Relaxed structures from a DFT study of S at the Σ27 (115)[1-10] symmetric tilt grain boundary in fcc Cu

They can include metastable forms and reference structures, such as a clean host or a free molecule. Learned potentials proposed many of the starting structures, and made any amorphous part.

A periodic cell (Cu215S), relaxed in r2SCAN with the first 30 atoms held:
216
Lattice="7.5851 0 0 0 13.1378 0 0 0 24.9664" pbc="T T T"
Cu 0 7.559 0.283
Cu 2.528 7.559 0.283
Cu 5.057 7.559 0.283
Cu 1.264 2.945 0.716
Cu 3.793 2.945 0.716
Cu 6.321 2.945 0.716
Cu 1.264 5.498 1.005
Cu 3.793 5.498 1.005
Cu 6.321 5.498 1.005
Cu 0 10.713 0.956
Cu 2.528 10.713 0.956
Cu 5.057 10.713 0.956
Cu 1.264 12.79 1.396
Cu 3.793 12.79 1.396
Cu 6.321 12.79 1.396
Cu 1.264 6.221 23.57
Cu 3.793 6.221 23.57
Cu 6.321 6.221 23.57
Cu 0 4.144 24.01
Cu 2.528 4.144 24.01
Cu 5.057 4.144 24.01
Cu 1.264 12.067 23.961
Cu 3.793 12.067 23.961
Cu 6.321 12.067 23.961
Cu 1.264 9.514 24.25
Cu 3.793 9.514 24.25
Cu 6.321 9.514 24.25
Cu 0 0.99 24.683
Cu 2.528 0.99 24.683
Cu 5.057 0.99 24.683
Cu 1.263 8.718 2.033
Cu 3.79 8.718 2.035
Cu 6.317 8.72 2.033
Cu 0.002 1.591 2.285
Cu 2.53 1.591 2.285
Cu 5.059 1.591 2.285
Cu 2.527 4.091 2.631
Cu 5.055 4.091 2.631
Cu 7.583 4.091 2.632
Cu 2.522 6.683 3.007
Cu 5.05 6.683 3.006
Cu 7.579 6.683 3.003
Cu 1.262 10.971 3.084
Cu 3.79 10.974 3.085
Cu 6.32 10.972 3.084
Cu 1.263 0.131 3.81
Cu 3.792 0.132 3.81
Cu 6.321 0.131 3.812
Cu 1.261 2.546 4.228
Cu 3.789 2.547 4.228
Cu 6.318 2.547 4.228
Cu 2.524 9.147 4.174
Cu 5.049 9.147 4.174
Cu 7.58 9.141 4.168
Cu 1.257 4.984 4.598
Cu 3.786 4.984 4.6
Cu 6.313 4.985 4.598
Cu 1.254 7.343 5.238
Cu 3.781 7.345 5.24
Cu 6.308 7.344 5.238
Cu 2.522 11.627 5.154
Cu 5.053 11.626 5.153
Cu 7.581 11.628 5.155
Cu 2.52 0.909 5.799
Cu 5.049 0.909 5.799
Cu 7.577 0.911 5.799
Cu 2.516 3.297 6.23
Cu 5.047 3.297 6.231
Cu 7.575 3.299 6.23
Cu 1.252 9.862 6.239
Cu 6.311 9.86 6.238
Cu 3.781 9.869 6.252
Cu 2.515 5.684 6.665
Cu 5.041 5.683 6.664
Cu 7.571 5.686 6.662
Cu 1.258 12.38 7.224
Cu 3.782 12.379 7.222
Cu 6.306 12.38 7.223
Cu 2.51 8.099 7.323
Cu 5.04 8.099 7.323
Cu 7.567 8.097 7.322
Cu 1.255 1.614 7.857
Cu 3.777 1.614 7.853
Cu 6.301 1.615 7.856
Cu 1.246 4.049 8.232
Cu 3.774 4.047 8.236
Cu 6.303 4.051 8.232
Cu 2.507 10.583 8.32
Cu 5.045 10.584 8.32
Cu 7.568 10.582 8.308
Cu 1.244 6.455 8.664
Cu 3.771 6.459 8.667
Cu 6.298 6.456 8.665
Cu 1.235 8.745 9.409
Cu 3.769 8.749 9.404
Cu 6.301 8.745 9.41
Cu 2.525 13.046 9.437
Cu 5.029 13.044 9.439
Cu 7.567 13.067 9.359
Cu 2.513 2.496 9.827
Cu 5.036 2.496 9.826
Cu 7.567 2.502 9.823
Cu 2.51 4.987 10.186
Cu 5.027 4.988 10.186
Cu 7.56 4.99 10.183
Cu 1.249 10.977 10.451
Cu 3.775 11.007 10.452
Cu 6.301 10.972 10.459
Cu 1.254 6.904 11.093
Cu 3.771 6.927 11.096
Cu 6.29 6.905 11.093
Cu 3.778 1.077 11.467
Cu 6.274 1.147 11.479
Cu 1.279 1.154 11.481
Cu 2.5 8.999 11.539
Cu 5.038 8.998 11.542
Cu 7.562 8.934 11.568
Cu 1.239 3.639 11.757
Cu 3.768 3.628 11.758
Cu 6.296 3.638 11.757
S 7.573 12.376 11.895
Cu 2.526 12.149 12.22
Cu 5.021 12.147 12.224
Cu 2.511 5.575 12.772
Cu 5.034 5.577 12.773
Cu 7.565 5.573 12.77
Cu 6.294 10.149 13.246
Cu 1.242 10.158 13.243
Cu 3.767 10.2 13.211
Cu 2.502 2.456 13.45
Cu 5.035 2.456 13.452
Cu 7.561 2.487 13.469
Cu 1.248 7.624 13.509
Cu 3.775 7.638 13.502
Cu 6.304 7.622 13.511
Cu 1.241 0.366 13.898
Cu 3.772 0.367 13.878
Cu 6.303 0.368 13.9
Cu 3.773 4.438 14.537
Cu 1.248 4.457 14.548
Cu 6.3 4.459 14.549
Cu 7.562 11.533 14.825
Cu 2.503 11.555 14.788
Cu 5.034 11.555 14.787
Cu 2.516 9.059 15.138
Cu 5.034 9.057 15.136
Cu 7.568 9.05 15.138
Cu 2.515 6.481 15.508
Cu 5.04 6.48 15.508
Cu 7.57 6.481 15.519
Cu 1.241 2.178 15.577
Cu 3.772 2.179 15.581
Cu 6.3 2.179 15.579
Cu 1.239 13.021 16.306
Cu 3.768 13.022 16.309
Cu 6.296 13.021 16.305
Cu 2.512 4.003 16.672
Cu 5.044 4.002 16.673
Cu 7.571 4.004 16.675
Cu 1.254 10.605 16.742
Cu 3.776 10.612 16.74
Cu 6.295 10.606 16.741
Cu 1.254 8.171 17.103
Cu 3.782 8.179 17.105
Cu 6.308 8.172 17.102
Cu 2.508 1.523 17.657
Cu 5.039 1.523 17.658
Cu 7.566 1.522 17.662
Cu 1.257 5.812 17.733
Cu 3.785 5.813 17.726
Cu 6.314 5.811 17.733
Cu 2.51 12.248 18.306
Cu 5.041 12.248 18.305
Cu 7.568 12.245 18.306
Cu 1.255 3.288 18.739
Cu 3.782 3.288 18.738
Cu 6.311 3.288 18.74
Cu 2.518 9.863 18.743
Cu 5.046 9.862 18.741
Cu 7.574 9.859 18.735
Cu 2.528 7.475 19.16
Cu 5.054 7.476 19.16
Cu 7.583 7.473 19.161
Cu 1.251 0.766 19.739
Cu 3.78 0.769 19.738
Cu 6.307 0.765 19.739
Cu 2.527 5.06 19.805
Cu 5.054 5.061 19.805
Cu 7.583 5.057 19.808
Cu 1.253 11.547 20.372
Cu 3.783 11.548 20.369
Cu 6.311 11.545 20.371
Cu 1.261 9.109 20.737
Cu 3.791 9.111 20.739
Cu 6.319 9.108 20.737
Cu 2.522 2.572 20.8
Cu 5.051 2.571 20.801
Cu 7.579 2.571 20.801
Cu 1.271 6.699 21.152
Cu 3.798 6.699 21.152
Cu 6.327 6.698 21.152
Cu 1.264 4.404 21.881
Cu 3.791 4.404 21.879
Cu 6.319 4.404 21.881
Cu 2.521 0.108 21.967
Cu 5.05 0.107 21.969
Cu 7.578 0.107 21.968
Cu 2.526 10.656 22.336
Cu 5.053 10.655 22.336
Cu 7.582 10.654 22.336
Cu 0.004 8.159 22.681
Cu 2.532 8.159 22.681
Cu 5.061 8.159 22.68
Cu 1.262 2.149 22.934
Cu 3.79 2.148 22.933
Cu 6.319 2.149 22.935

A periodic cell (Cu215S), relaxed in r2SCAN with the first 30 atoms held:
216
Lattice="7.5851 0 0 0 13.1378 0 0 0 24.9664" pbc="T T T"
Cu 0 7.559 0.283
Cu 2.528 7.559 0.283
Cu 5.057 7.559 0.283
Cu 1.264 2.945 0.716
Cu 3.793 2.945 0.716
Cu 6.321 2.945 0.716
Cu 1.264 5.498 1.005
Cu 3.793 5.498 1.005
Cu 6.321 5.498 1.005
Cu 0 10.713 0.956
Cu 2.528 10.713 0.956
Cu 5.057 10.713 0.956
Cu 1.264 12.79 1.396
Cu 3.793 12.79 1.396
Cu 6.321 12.79 1.396
Cu 1.264 6.221 23.57
Cu 3.793 6.221 23.57
Cu 6.321 6.221 23.57
Cu 0 4.144 24.01
Cu 2.528 4.144 24.01
Cu 5.057 4.144 24.01
Cu 1.264 12.067 23.961
Cu 3.793 12.067 23.961
Cu 6.321 12.067 23.961
Cu 1.264 9.514 24.25
Cu 3.793 9.514 24.25
Cu 6.321 9.514 24.25
Cu 0 0.99 24.683
Cu 2.528 0.99 24.683
Cu 5.057 0.99 24.683
Cu 1.262 8.722 2.033
Cu 3.79 8.72 2.032
Cu 6.319 8.719 2.033
Cu 0.003 1.592 2.288
Cu 2.533 1.592 2.288
Cu 5.061 1.592 2.288
Cu 2.526 4.089 2.631
Cu 5.055 4.091 2.634
Cu 7.584 4.089 2.632
Cu 2.524 6.68 2.997
Cu 5.052 6.679 3
Cu 7.581 6.68 2.999
Cu 1.264 10.975 3.089
Cu 3.792 10.974 3.089
Cu 6.323 10.974 3.089
Cu 1.266 0.134 3.815
Cu 3.795 0.133 3.816
Cu 6.324 0.134 3.816
Cu 1.262 2.545 4.231
Cu 3.792 2.545 4.235
Cu 6.317 2.546 4.235
Cu 2.524 9.142 4.17
Cu 5.053 9.141 4.168
Cu 7.581 9.141 4.17
Cu 1.261 4.979 4.604
Cu 3.784 4.978 4.599
Cu 6.32 4.978 4.599
Cu 1.255 7.337 5.229
Cu 3.78 7.335 5.228
Cu 6.313 7.335 5.228
Cu 2.525 11.634 5.162
Cu 5.054 11.632 5.16
Cu 7.583 11.634 5.162
Cu 2.523 0.913 5.809
Cu 5.052 0.909 5.811
Cu 7.581 0.913 5.809
Cu 2.518 3.294 6.239
Cu 5.047 3.292 6.245
Cu 7.576 3.295 6.24
Cu 1.255 9.861 6.229
Cu 3.782 9.863 6.231
Cu 6.314 9.863 6.232
Cu 5.045 5.671 6.65
Cu 2.517 5.68 6.674
Cu 7.574 5.68 6.674
Cu 1.256 12.389 7.237
Cu 3.78 12.392 7.235
Cu 6.318 12.392 7.235
Cu 2.514 8.094 7.313
Cu 5.042 8.092 7.295
Cu 7.571 8.093 7.313
Cu 1.252 1.612 7.871
Cu 3.781 1.61 7.877
Cu 6.308 1.61 7.877
Cu 1.249 4.045 8.249
Cu 3.775 4.045 8.248
Cu 6.305 4.043 8.25
Cu 2.516 10.585 8.3
Cu 5.044 10.598 8.288
Cu 7.573 10.586 8.301
Cu 1.248 6.456 8.666
Cu 3.791 6.454 8.652
Cu 6.29 6.453 8.651
Cu 1.245 8.776 9.379
Cu 3.789 8.764 9.371
Cu 6.289 8.765 9.368
Cu 5.039 13.04 9.469
Cu 2.513 13.053 9.46
Cu 7.569 13.056 9.462
Cu 2.509 2.491 9.848
Cu 7.569 2.491 9.848
Cu 5.039 2.486 9.851
Cu 2.517 4.981 10.193
Cu 5.034 4.992 10.2
Cu 7.554 4.976 10.19
Cu 1.247 11.026 10.434
Cu 3.772 11.014 10.432
Cu 6.307 11.016 10.431
Cu 3.804 6.945 11.091
Cu 6.268 6.943 11.088
S 1.246 6.964 11.157
Cu 1.247 1.038 11.462
Cu 3.774 1.062 11.474
Cu 6.304 1.064 11.475
Cu 2.524 9.05 11.514
Cu 5.036 9.037 11.514
Cu 7.546 9.045 11.514
Cu 1.239 3.581 11.758
Cu 3.765 3.621 11.769
Cu 6.299 3.622 11.768
Cu 2.513 12.131 12.213
Cu 5.041 12.138 12.205
Cu 7.566 12.134 12.211
Cu 2.519 5.579 12.773
Cu 5.036 5.582 12.771
Cu 7.552 5.577 12.771
Cu 1.24 10.189 13.222
Cu 3.77 10.186 13.222
Cu 6.299 10.185 13.223
Cu 2.504 2.43 13.447
Cu 5.032 2.424 13.438
Cu 7.56 2.431 13.446
Cu 3.79 7.648 13.519
Cu 6.288 7.651 13.516
Cu 1.245 7.64 13.551
Cu 1.245 0.354 13.876
Cu 3.772 0.352 13.876
Cu 6.303 0.353 13.877
Cu 1.245 4.428 14.522
Cu 3.769 4.429 14.521
Cu 6.306 4.429 14.52
Cu 2.503 11.56 14.782
Cu 5.032 11.557 14.776
Cu 7.561 11.56 14.783
Cu 2.513 9.06 15.135
Cu 5.04 9.067 15.147
Cu 7.566 9.059 15.136
Cu 2.516 6.465 15.5
Cu 5.044 6.471 15.508
Cu 7.567 6.465 15.5
Cu 1.242 2.171 15.576
Cu 3.77 2.175 15.574
Cu 6.298 2.174 15.573
Cu 1.24 13.018 16.307
Cu 3.77 13.021 16.305
Cu 6.294 13.02 16.305
Cu 2.511 4.002 16.663
Cu 5.042 4.008 16.654
Cu 7.571 4.001 16.665
Cu 1.247 10.609 16.731
Cu 3.774 10.612 16.73
Cu 6.306 10.61 16.73
Cu 1.252 8.171 17.101
Cu 3.78 8.174 17.102
Cu 6.311 8.173 17.101
Cu 2.511 1.519 17.653
Cu 5.038 1.523 17.653
Cu 7.566 1.519 17.654
Cu 1.257 5.81 17.724
Cu 3.783 5.811 17.724
Cu 6.315 5.81 17.725
Cu 2.514 12.245 18.306
Cu 5.04 12.243 18.302
Cu 7.57 12.245 18.305
Cu 1.254 3.284 18.733
Cu 3.783 3.291 18.727
Cu 6.31 3.291 18.727
Cu 2.519 9.86 18.733
Cu 5.047 9.86 18.732
Cu 7.576 9.86 18.733
Cu 2.525 7.472 19.158
Cu 5.053 7.473 19.158
Cu 7.581 7.471 19.158
Cu 1.252 0.767 19.736
Cu 3.781 0.766 19.733
Cu 6.307 0.767 19.732
Cu 2.525 5.057 19.804
Cu 5.054 5.059 19.8
Cu 7.584 5.056 19.802
Cu 1.257 11.545 20.367
Cu 3.786 11.546 20.369
Cu 6.313 11.547 20.368
Cu 1.261 9.109 20.733
Cu 3.79 9.109 20.734
Cu 6.318 9.11 20.734
Cu 2.525 2.571 20.796
Cu 5.051 2.573 20.795
Cu 7.578 2.571 20.796
Cu 1.269 6.697 21.151
Cu 3.797 6.698 21.151
Cu 6.325 6.697 21.151
Cu 1.264 4.401 21.88
Cu 3.794 4.405 21.878
Cu 6.321 4.404 21.878
Cu 2.522 0.107 21.965
Cu 5.05 0.109 21.966
Cu 7.577 0.109 21.965
Cu 2.526 10.656 22.334
Cu 5.054 10.655 22.333
Cu 7.583 10.656 22.334
Cu 0.004 8.159 22.679
Cu 2.533 8.159 22.679
Cu 5.061 8.159 22.679
Cu 1.261 2.147 22.931
Cu 6.318 2.15 22.933
Cu 3.79 2.15 22.934

A periodic cell (Cu215S), relaxed in r2SCAN with the first 30 atoms held:
216
Lattice="7.5851 0 0 0 13.1378 0 0 0 24.9664" pbc="T T T"
Cu 0 7.559 0.283
Cu 2.528 7.559 0.283
Cu 5.057 7.559 0.283
Cu 1.264 2.945 0.716
Cu 3.793 2.945 0.716
Cu 6.321 2.945 0.716
Cu 1.264 5.498 1.005
Cu 3.793 5.498 1.005
Cu 6.321 5.498 1.005
Cu 0 10.713 0.956
Cu 2.528 10.713 0.956
Cu 5.057 10.713 0.956
Cu 1.264 12.79 1.396
Cu 3.793 12.79 1.396
Cu 6.321 12.79 1.396
Cu 1.264 6.221 23.57
Cu 3.793 6.221 23.57
Cu 6.321 6.221 23.57
Cu 0 4.144 24.01
Cu 2.528 4.144 24.01
Cu 5.057 4.144 24.01
Cu 1.264 12.067 23.961
Cu 3.793 12.067 23.961
Cu 6.321 12.067 23.961
Cu 1.264 9.514 24.25
Cu 3.793 9.514 24.25
Cu 6.321 9.514 24.25
Cu 0 0.99 24.683
Cu 2.528 0.99 24.683
Cu 5.057 0.99 24.683
Cu 1.262 8.721 2.035
Cu 3.79 8.72 2.035
Cu 6.319 8.722 2.034
Cu 0.004 1.588 2.284
Cu 2.533 1.592 2.286
Cu 5.06 1.591 2.287
Cu 2.528 4.086 2.629
Cu 5.054 4.086 2.629
Cu 7.584 4.085 2.629
Cu 2.524 6.682 2.998
Cu 5.051 6.682 2.998
Cu 7.58 6.681 2.999
Cu 1.263 10.974 3.089
Cu 3.791 10.975 3.089
Cu 6.319 10.975 3.089
Cu 1.268 0.131 3.816
Cu 3.795 0.133 3.815
Cu 6.322 0.131 3.815
Cu 1.262 2.54 4.231
Cu 3.791 2.543 4.235
Cu 6.32 2.539 4.231
Cu 2.524 9.146 4.174
Cu 5.05 9.147 4.174
Cu 7.579 9.147 4.174
Cu 1.26 4.979 4.589
Cu 3.787 4.98 4.593
Cu 6.315 4.98 4.587
Cu 1.254 7.342 5.226
Cu 3.782 7.338 5.233
Cu 6.308 7.342 5.226
Cu 2.526 11.628 5.163
Cu 5.051 11.628 5.162
Cu 7.581 11.63 5.163
Cu 2.522 0.902 5.813
Cu 5.053 0.902 5.813
Cu 7.58 0.902 5.814
Cu 2.519 3.288 6.233
Cu 5.049 3.289 6.232
Cu 7.576 3.291 6.232
Cu 1.254 9.865 6.244
Cu 3.784 9.861 6.247
Cu 6.311 9.866 6.243
Cu 7.572 5.682 6.642
Cu 2.515 5.674 6.654
Cu 5.046 5.674 6.655
Cu 1.256 12.376 7.246
Cu 3.783 12.377 7.246
Cu 6.31 12.377 7.248
Cu 2.513 8.093 7.314
Cu 5.044 8.093 7.316
Cu 7.57 8.093 7.316
Cu 1.252 1.597 7.878
Cu 3.779 1.593 7.877
Cu 6.305 1.595 7.882
Cu 1.261 4.027 8.225
Cu 3.776 4.032 8.235
Cu 6.291 4.024 8.228
Cu 2.515 10.575 8.319
Cu 5.041 10.575 8.321
Cu 7.571 10.578 8.319
Cu 1.273 6.46 8.646
Cu 6.285 6.455 8.648
Cu 3.778 6.452 8.657
Cu 1.244 8.745 9.402
Cu 3.772 8.741 9.399
Cu 6.303 8.742 9.4
Cu 2.516 13.028 9.487
Cu 5.037 13.029 9.487
Cu 7.569 13.033 9.489
Cu 7.568 2.447 9.844
Cu 2.518 2.477 9.849
Cu 5.032 2.474 9.85
Cu 2.543 4.987 10.189
Cu 4.997 4.984 10.19
S 7.58 5.044 10.168
Cu 1.247 10.996 10.461
Cu 3.777 10.985 10.466
Cu 6.306 10.998 10.459
Cu 1.253 6.919 11.118
Cu 3.774 6.924 11.104
Cu 6.292 6.913 11.116
Cu 1.25 1.096 11.493
Cu 3.775 1.079 11.484
Cu 6.303 1.096 11.49
Cu 2.503 8.996 11.535
Cu 5.042 8.996 11.533
Cu 7.563 9.001 11.535
Cu 3.769 3.638 11.774
Cu 1.235 3.663 11.772
Cu 6.302 3.664 11.771
Cu 2.51 12.169 12.203
Cu 5.044 12.171 12.202
Cu 7.569 12.173 12.203
Cu 2.515 5.593 12.809
Cu 5.032 5.594 12.809
Cu 7.566 5.633 12.9
Cu 1.241 10.22 13.2
Cu 3.771 10.212 13.194
Cu 6.3 10.22 13.2
Cu 2.497 2.458 13.442
Cu 5.041 2.458 13.441
Cu 7.562 2.455 13.448
Cu 1.254 7.678 13.5
Cu 3.776 7.663 13.504
Cu 6.298 7.677 13.498
Cu 1.246 0.37 13.887
Cu 3.775 0.377 13.878
Cu 6.304 0.37 13.886
Cu 1.254 4.425 14.559
Cu 3.776 4.441 14.564
Cu 6.294 4.427 14.56
Cu 2.508 11.571 14.772
Cu 5.03 11.57 14.772
Cu 7.562 11.568 14.777
Cu 2.513 9.081 15.125
Cu 5.041 9.078 15.125
Cu 7.568 9.079 15.126
Cu 2.517 6.488 15.499
Cu 5.043 6.487 15.498
Cu 7.572 6.485 15.503
Cu 1.242 2.172 15.585
Cu 3.772 2.181 15.571
Cu 6.301 2.172 15.585
Cu 1.24 13.02 16.309
Cu 3.767 13.027 16.305
Cu 6.295 13.021 16.308
Cu 2.513 3.999 16.687
Cu 5.043 3.998 16.688
Cu 7.571 3.999 16.685
Cu 1.251 10.617 16.726
Cu 3.777 10.619 16.725
Cu 6.305 10.617 16.727
Cu 1.255 8.183 17.09
Cu 3.782 8.184 17.092
Cu 6.31 8.182 17.091
Cu 2.512 1.523 17.658
Cu 5.036 1.524 17.658
Cu 7.566 1.518 17.662
Cu 1.258 5.82 17.719
Cu 3.786 5.821 17.721
Cu 6.314 5.819 17.72
Cu 2.513 12.248 18.305
Cu 5.04 12.248 18.305
Cu 7.569 12.247 18.307
Cu 1.252 3.283 18.747
Cu 3.782 3.286 18.744
Cu 6.312 3.283 18.746
Cu 2.521 9.865 18.729
Cu 5.048 9.864 18.729
Cu 7.578 9.863 18.728
Cu 2.526 7.479 19.152
Cu 5.055 7.479 19.152
Cu 7.583 7.478 19.152
Cu 1.252 0.767 19.739
Cu 3.78 0.767 19.741
Cu 6.306 0.766 19.74
Cu 2.526 5.064 19.798
Cu 5.056 5.063 19.799
Cu 7.583 5.064 19.799
Cu 1.256 11.546 20.368
Cu 3.784 11.546 20.369
Cu 6.312 11.546 20.368
Cu 1.263 9.111 20.732
Cu 3.791 9.111 20.731
Cu 6.319 9.111 20.731
Cu 2.523 2.572 20.804
Cu 5.051 2.571 20.804
Cu 7.579 2.568 20.807
Cu 1.269 6.701 21.149
Cu 3.798 6.701 21.147
Cu 6.327 6.701 21.149
Cu 1.264 4.406 21.877
Cu 3.793 4.408 21.876
Cu 6.322 4.406 21.877
Cu 2.521 0.107 21.969
Cu 5.049 0.107 21.969
Cu 7.578 0.108 21.967
Cu 2.525 10.655 22.334
Cu 5.053 10.655 22.334
Cu 7.582 10.655 22.334
Cu 0.005 8.159 22.678
Cu 2.533 8.159 22.678
Cu 5.062 8.16 22.678
Cu 6.318 2.149 22.937
Cu 1.262 2.15 22.937
Cu 3.79 2.151 22.936

A periodic cell (Cu215S), relaxed in r2SCAN with the first 30 atoms held:
216
Lattice="7.5851 0 0 0 13.1378 0 0 0 24.9664" pbc="T T T"
Cu 0 7.559 0.283
Cu 2.528 7.559 0.283
Cu 5.057 7.559 0.283
Cu 1.264 2.945 0.716
Cu 3.793 2.945 0.716
Cu 6.321 2.945 0.716
Cu 1.264 5.498 1.005
Cu 3.793 5.498 1.005
Cu 6.321 5.498 1.005
Cu 0 10.713 0.956
Cu 2.528 10.713 0.956
Cu 5.057 10.713 0.956
Cu 1.264 12.79 1.396
Cu 3.793 12.79 1.396
Cu 6.321 12.79 1.396
Cu 1.264 6.221 23.57
Cu 3.793 6.221 23.57
Cu 6.321 6.221 23.57
Cu 0 4.144 24.01
Cu 2.528 4.144 24.01
Cu 5.057 4.144 24.01
Cu 1.264 12.067 23.961
Cu 3.793 12.067 23.961
Cu 6.321 12.067 23.961
Cu 1.264 9.514 24.25
Cu 3.793 9.514 24.25
Cu 6.321 9.514 24.25
Cu 0 0.99 24.683
Cu 2.528 0.99 24.683
Cu 5.057 0.99 24.683
Cu 1.262 8.719 2.028
Cu 3.79 8.717 2.033
Cu 6.319 8.718 2.029
Cu 0.003 1.59 2.284
Cu 2.531 1.591 2.283
Cu 5.06 1.59 2.284
Cu 2.526 4.09 2.631
Cu 5.055 4.091 2.631
Cu 7.583 4.09 2.631
Cu 2.52 6.682 3.003
Cu 5.051 6.683 3.002
Cu 7.578 6.68 3.007
Cu 1.264 10.969 3.085
Cu 3.791 10.969 3.076
Cu 6.319 10.968 3.084
Cu 1.267 0.127 3.81
Cu 3.794 0.129 3.809
Cu 6.324 0.127 3.81
Cu 1.262 2.542 4.226
Cu 3.79 2.543 4.226
Cu 6.319 2.542 4.227
Cu 2.523 9.137 4.166
Cu 5.05 9.137 4.166
Cu 7.58 9.135 4.163
Cu 1.258 4.977 4.601
Cu 3.785 4.986 4.592
Cu 6.313 4.979 4.6
Cu 2.537 11.614 5.143
Cu 5.044 11.614 5.142
Cu 7.583 11.616 5.15
Cu 1.253 7.338 5.239
Cu 3.78 7.337 5.241
Cu 6.307 7.338 5.239
Cu 2.53 0.9 5.801
Cu 5.046 0.901 5.799
Cu 7.581 0.898 5.802
Cu 2.527 3.299 6.221
Cu 5.039 3.301 6.22
Cu 7.576 3.29 6.229
Cu 1.259 9.849 6.229
Cu 6.306 9.849 6.229
Cu 3.783 9.853 6.244
Cu 2.512 5.676 6.668
Cu 5.042 5.677 6.667
Cu 7.57 5.671 6.666
Cu 1.268 12.36 7.187
Cu 3.787 12.373 7.248
Cu 6.304 12.362 7.184
Cu 2.513 8.089 7.328
Cu 5.04 8.089 7.327
Cu 7.568 8.078 7.319
Cu 1.272 1.632 7.818
Cu 6.294 1.635 7.812
Cu 3.783 1.6 7.877
Cu 1.247 4.035 8.242
Cu 3.776 4.046 8.235
Cu 6.304 4.038 8.24
Cu 7.57 10.521 8.268
Cu 2.506 10.574 8.318
Cu 5.049 10.569 8.32
Cu 1.245 6.442 8.669
Cu 6.301 6.443 8.668
Cu 3.772 6.455 8.672
Cu 1.242 8.728 9.411
Cu 3.773 8.748 9.41
Cu 6.302 8.725 9.411
Cu 2.525 13.039 9.449
Cu 5.067 13.04 9.45
Cu 2.511 2.495 9.838
Cu 5.039 2.496 9.837
Cu 7.567 2.508 9.83
S 7.522 12.94 10.085
Cu 2.512 4.986 10.192
Cu 5.029 4.987 10.192
Cu 7.563 4.985 10.191
Cu 1.26 10.936 10.494
Cu 6.287 10.916 10.503
Cu 3.774 11.006 10.47
Cu 1.246 6.903 11.103
Cu 3.772 6.92 11.101
Cu 6.299 6.902 11.104
Cu 3.775 1.072 11.472
Cu 2.505 8.983 11.55
Cu 1.278 1.155 11.576
Cu 6.271 1.166 11.591
Cu 5.037 8.98 11.552
Cu 7.565 8.961 11.567
Cu 1.24 3.646 11.767
Cu 3.769 3.621 11.761
Cu 6.297 3.652 11.772
Cu 2.52 12.158 12.248
Cu 7.566 12.127 12.315
Cu 5.026 12.156 12.254
Cu 2.512 5.574 12.78
Cu 5.032 5.576 12.782
Cu 7.565 5.577 12.786
Cu 1.248 10.181 13.23
Cu 3.77 10.187 13.222
Cu 6.293 10.178 13.232
Cu 2.5 2.482 13.473
Cu 5.037 2.483 13.476
Cu 7.56 2.493 13.49
Cu 1.247 7.628 13.52
Cu 3.774 7.64 13.509
Cu 6.303 7.628 13.519
Cu 1.249 0.392 13.929
Cu 3.773 0.395 13.892
Cu 6.296 0.393 13.936
Cu 1.246 4.469 14.568
Cu 3.773 4.456 14.558
Cu 6.301 4.47 14.569
Cu 2.507 11.57 14.784
Cu 5.034 11.57 14.784
Cu 7.562 11.565 14.789
Cu 2.512 9.066 15.139
Cu 5.039 9.064 15.139
Cu 7.568 9.06 15.14
Cu 2.519 6.492 15.522
Cu 5.038 6.49 15.522
Cu 7.572 6.491 15.531
Cu 1.242 2.197 15.612
Cu 3.77 2.193 15.597
Cu 6.299 2.199 15.614
Cu 1.241 13.027 16.329
Cu 3.77 13.032 16.31
Cu 6.298 13.027 16.331
Cu 2.516 4.019 16.691
Cu 5.04 4.019 16.692
Cu 7.571 4.021 16.697
Cu 1.248 10.619 16.733
Cu 3.777 10.622 16.733
Cu 6.304 10.619 16.733
Cu 1.254 8.186 17.108
Cu 3.781 8.191 17.11
Cu 6.307 8.188 17.109
Cu 2.513 1.526 17.672
Cu 5.036 1.526 17.673
Cu 7.568 1.524 17.678
Cu 1.259 5.828 17.739
Cu 3.785 5.829 17.739
Cu 6.312 5.828 17.739
Cu 7.569 12.247 18.319
Cu 2.516 12.252 18.315
Cu 5.037 12.252 18.316
Cu 1.256 3.291 18.748
Cu 3.783 3.293 18.747
Cu 6.311 3.291 18.748
Cu 2.518 9.87 18.737
Cu 5.048 9.869 18.738
Cu 7.575 9.865 18.736
Cu 2.526 7.484 19.166
Cu 5.053 7.484 19.167
Cu 7.582 7.482 19.165
Cu 1.253 0.768 19.748
Cu 3.779 0.769 19.75
Cu 6.307 0.767 19.749
Cu 2.527 5.065 19.809
Cu 5.055 5.065 19.809
Cu 7.583 5.065 19.807
Cu 1.256 11.548 20.375
Cu 3.784 11.549 20.38
Cu 6.312 11.547 20.376
Cu 1.262 9.113 20.737
Cu 3.79 9.114 20.738
Cu 6.319 9.112 20.739
Cu 2.523 2.575 20.806
Cu 5.051 2.574 20.805
Cu 7.58 2.574 20.806
Cu 1.269 6.702 21.154
Cu 3.797 6.702 21.155
Cu 6.326 6.701 21.154
Cu 1.263 4.407 21.88
Cu 3.792 4.407 21.881
Cu 6.321 4.406 21.881
Cu 2.522 0.11 21.973
Cu 5.05 0.109 21.974
Cu 7.579 0.11 21.973
Cu 2.524 10.654 22.338
Cu 5.055 10.654 22.339
Cu 7.583 10.655 22.337
Cu 0.005 8.159 22.681
Cu 2.532 8.159 22.682
Cu 5.06 8.16 22.682
Cu 1.263 2.151 22.937
Cu 3.791 2.152 22.939
Cu 6.319 2.151 22.937
